Relaxed crystal structures

TiBe3 (R-3m), relaxed in r2SCAN:
{"group": "R-3m", "cell": {"a": 4.481, "c": 21.154}, "sites": [["Ti", "3a", 0, 0, 0], ["Ti", "6c", 0, 0, 0.1423], ["Be", "3b", 0, 0, 0.5], ["Be", "6c", 0, 0, 0.3339], ["Be", "18h", 0.1656, 0.8344, 0.2521]]}

HfBeBi (R-3m), relaxed in r2SCAN:
{"group": "R-3m", "cell": {"a": 3.453, "c": 37.589}, "sites": [["Hf", "6c", 0, 0, 0.0469], ["Be", "6c", 0, 0, 0.3344], ["Bi", "6c", 0, 0, 0.2198]]}

BeHfSe (R-3m), no spin, relaxed in r2SCAN:
{"group": "R-3m", "cell": {"a": 3.676, "c": 29.785}, "sites": [["Hf", "6c", 0, 0, 0.0597], ["Be", "6c", 0, 0, 0.3351], ["Se", "6c", 0, 0, 0.2214]]}

KBe4As3 (R-3m), no spin, relaxed in r2SCAN:
{"group": "R-3m", "cell": {"a": 3.801, "c": 33.265}, "sites": [["K", "3a", 0, 0, 0], ["As", "3b", 0, 0, 0.5], ["As", "6c", 0, 0, 0.2605], ["Be", "6c", 0, 0, 0.422], ["Be", "6c", 0, 0, 0.1954]]}

Li5Be4N3 (R-3m), relaxed in r2SCAN:
{"group": "R-3m", "cell": {"a": 2.868, "c": 55.324}, "sites": [["N", "3a", 0, 0, 0], ["N", "6c", 0, 0, 0.2892], ["Be", "6c", 0, 0, 0.3196], ["Be", "6c", 0, 0, 0.042], ["Li", "6c", 0, 0, 0.4056], ["Li", "6c", 0, 0, 0.2137], ["Li", "3b", 0, 0, 0.5]]}

Li3Be2B (R-3m), relaxed in r2SCAN:
{"group": "R-3m", "cell": {"a": 3.261, "c": 59.762}, "sites": [["B", "6c", 0, 0, 0.3106], ["Be", "6c", 0, 0, 0.3451], ["Be", "6c", 0, 0, 0.0282], ["Li", "6c", 0, 0, 0.2724], ["Li", "6c", 0, 0, 0.1042], ["Li", "6c", 0, 0, 0.1874]]}

Li3Be2B (R-3m), no spin, relaxed in r2SCAN:
{"group": "R-3m", "cell": {"a": 3.284, "c": 56.8}, "sites": [["B", "6c", 0, 0, 0.3583], ["Be", "6c", 0, 0, 0.3217], ["Be", "6c", 0, 0, 0.027], ["Li", "6c", 0, 0, 0.2797], ["Li", "6c", 0, 0, 0.1017], ["Li", "6c", 0, 0, 0.1884]]}

LiMg2Be2B (R-3m), relaxed in r2SCAN:
{"group": "R-3m", "cell": {"a": 3.254, "c": 58.131}, "sites": [["B", "6c", 0, 0, 0.3578], ["Be", "6c", 0, 0, 0.3221], ["Be", "6c", 0, 0, 0.0268], ["Li", "6c", 0, 0, 0.28], ["Mg", "6c", 0, 0, 0.1002], ["Mg", "6c", 0, 0, 0.1887]]}
